Sc2TiO (Cmmm)

Sc2TiO was built from Sc2ZrO (Cmmm; itself a constructed crystal) by replacing Zr by Ti.

We optimised the atoms and lattice with plane-wave r2SCAN, keeping the symmetry. For comparison we relaxed it with the hybrid HSE06.

Computing times, on virtual CPUs of a shared AMD EPYC server
Method | k-points | One run
r2SCAN | 9×9×12 | 49 s on 1 CPU
r2SCAN+rVV10 | 9×9×12 | 29 s on 1 CPU
HISS | 7×7×10 | 60 s on 2 CPUs
HSE06 | 7×7×10 | 53 s on 2 CPUs
PBEsol+DMFT (w2dynamics) | 14×12×12 | not given
One run is the wall time to compute the 4-atom cell from scratch, at fixed geometry with those k-points, plus any analysis of its bands, orbitals and charges, which differs between methods. DMFT's k-points and times are for primitive cells, which can have fewer atoms, and one run covers its bands and all the iterations of its loop.

The plasma energy is the unscreened one, from the bands' slopes on the Fermi surface, which was sampled on a fine grid of its own, and not on the k-mesh. It is not the plasmon's energy, which is shifted by transitions between bands. Among metals that have been measured, Drude fits to optical data mostly come within 10% of such values for simple and noble metals. They are up to about 40% lower for transition metals and their compounds, and lower still for strongly correlated ones. The mean over directions is a root mean square. The product ρλ of resistivity and mean free path follows from the Fermi surface alone, which was sampled on a fine grid of its own, and not on the k-mesh. It assumes one mean free path λ for all electrons, and gives neither ρ nor λ by itself. The smaller it is, the less resistivity a thin film's or wire's surfaces add. As a guide to real films it is rough: among metals that have been measured, fits to resistivity against thickness match it for some, and are larger for most, at times tenfold. The mean over directions is a harmonic one. HSE06 tends to make a metal's bands too wide and its moments too large, so a GGA is often nearer to measurement.

The crystal is orthorhombic (Cmmm). Its primitive cell in JSON:
{"lattice_angstrom": [[2.1115, -4.8082, 0.0], [2.1115, 4.8082, 0.0], [0.0, 0.0, 3.175]], "species": ["O", "Sc", "Sc", "Ti"], "fractional": [[0.0, 0.0, 0.5], [0.8464, 0.1536, 0.0], [0.1536, 0.8464, 0.0], [0.5, 0.5, 0.5]]}

Property | r2SCAN | HSE06
Formation energy (eV/atom) | −1.511 | −1.413
Volume per atom (Å³) | 16.12 | 16.05
Drude plasma energy (mean over directions), in eV | 3.38 | n/a
Resistivity times mean free path, ρλ (mean over directions), in 10⁻¹⁶ Ω m² | 14.8 | n/a

It has no band gap in r2SCAN, and the states at the Fermi level are mainly Ti d and Sc d. It has none in HISS or HSE06 either. The machine-learned potential SevenNet-0 has no result, as it relaxes the crystal to another structure. Dynamical mean-field theory (PBEsol+DMFT in w2dynamics; U = 4.6 eV and J = 0.57 eV on Ti d; a static U of 8 eV on O p) describes the paramagnet at 600 K. Such results depend on U and J, and some true Mott insulators stay metals. The paramagnet is a Fermi liquid. It has a mass enhancement of 1.3 and no large unscreened d moment.

At 0 K, PBEsol in a DFT program finds an imaginary vibration in a supercell of 144 atoms, which may only come from too few k-points.